Relaxed point defects in In3Ba5HfTa3O18 (C2/m)

Each is one defect in a periodic cell, named by the atoms that it adds and removes. Nearby atoms may have rearranged, and its site needn't be the most stable one. Unless it was free, the lattice is the bulk crystal's, which may come from another functional.

One In vacancy (Ba10Hf2In5O36Ta6, net moment 1 μB), relaxed in r2SCANh:
59
Lattice="-5.0611 -8.7652 0.0006 0 17.5303 0 8.4254 8.7652 -9.5506" pbc="T T T"
In 7.475 8.765 -8.872
Ba 6.729 14.616 -8.393
Ba 6.729 20.445 -8.393
O 4.226 4.411 -8.255
O 4.156 7.188 -8.285
O 4.156 10.343 -8.285
O 6.65 11.779 -8.285
O 4.226 13.119 -8.255
O 4.132 16.158 -8.26
O 4.132 18.902 -8.26
O 6.65 23.282 -8.285
O 6.701 17.53 -8.209
Ta 5.066 5.886 -7.184
Ta 5.066 11.645 -7.184
Ta 5.084 17.53 -7.134
Ba 3.341 2.895 -5.988
O 0.792 4.376 -5.963
O 3.376 5.82 -5.975
O 0.826 7.323 -6
Ba 3.442 8.765 -6.015
O 0.826 10.208 -6
O 3.376 11.711 -5.975
O 0.792 13.154 -5.963
Ba 3.341 14.635 -5.988
O 0.748 -1.586 -5.932
O 0.748 1.586 -5.932
O 3.524 17.53 -5.903
Hf 1.677 5.807 -4.771
Hf 1.677 11.724 -4.771
In 1.68 17.53 -4.757
O -0.166 0 -3.582
O 2.559 4.385 -3.576
O -0.026 5.825 -3.57
O 2.537 7.324 -3.553
O 2.537 10.206 -3.553
O -0.026 11.706 -3.57
O 2.559 13.145 -3.576
O 2.589 15.93 -3.6
O 2.589 19.131 -3.6
Ba 0.016 2.896 -3.544
Ba -0.09 8.765 -3.528
Ba 0.016 14.634 -3.544
Ta -1.719 0 -2.417
Ta -1.714 5.884 -2.355
Ta -1.714 11.646 -2.355
O -3.401 0 -1.36
O -3.292 -5.726 -1.252
O -0.868 4.401 -1.295
O -3.292 5.726 -1.252
O -0.868 13.13 -1.295
Ba -3.375 -2.902 -1.157
Ba -3.375 2.902 -1.157
O -0.816 7.174 -1.246
O -0.816 10.357 -1.246
O -0.977 -1.372 -1.144
O -0.977 1.372 -1.144
In -5.042 -5.828 -0.012
In -5.042 5.828 -0.012
In -0.018 8.765 -0.004
